Relaxed crystal structures

Sc2Pt8Si3Bi2 (Cmce), relaxed in r2SCAN:
{"group": "Cmce", "cell": {"a": 33.332, "b": 5.705, "c": 5.704}, "sites": [["Sc", "8d", 0.3196, 0, 0], ["Pt", "16g", 0.0428, 0.2513, 0.2512], ["Pt", "16g", 0.1247, 0.1644, 0.8356], ["Si", "4a", 0, 0, 0], ["Si", "8d", 0.4117, 0, 0], ["Bi", "8d", 0.2065, 0, 0]]}

Y2Pd8Si3As2 (Cmce), relaxed in r2SCAN:
{"group": "Cmce", "cell": {"a": 31.188, "b": 5.72, "c": 5.725}, "sites": [["Y", "8d", 0.2947, 0, 0], ["Pd", "16g", 0.0451, 0.2459, 0.246], ["Pd", "16g", 0.1303, 0.1671, 0.8327], ["Si", "4a", 0, 0, 0], ["Si", "8d", 0.4064, 0, 0], ["As", "8d", 0.2022, 0, 0]]}

Sc2Pd8Si3As2 (Cmce), relaxed in r2SCAN:
{"group": "Cmce", "cell": {"a": 30.903, "b": 5.604, "c": 5.606}, "sites": [["Sc", "8d", 0.2916, 0, 0], ["Pd", "16g", 0.0464, 0.2479, 0.2478], ["Pd", "16g", 0.1349, 0.1729, 0.8269], ["Si", "4a", 0, 0, 0], ["Si", "8d", 0.4041, 0, 0], ["As", "8d", 0.2051, 0, 0]]}

La2Pd8Si3As2 (Cmce), relaxed in r2SCAN:
{"group": "Cmce", "cell": {"a": 31.453, "b": 5.877, "c": 5.878}, "sites": [["La", "8d", 0.2979, 0, 0], ["Pd", "16g", 0.0439, 0.2431, 0.2426], ["Pd", "16g", 0.1258, 0.1607, 0.8388], ["Si", "4a", 0, 0, 0], ["Si", "8d", 0.409, 0, 0], ["As", "8d", 0.1992, 0, 0]]}
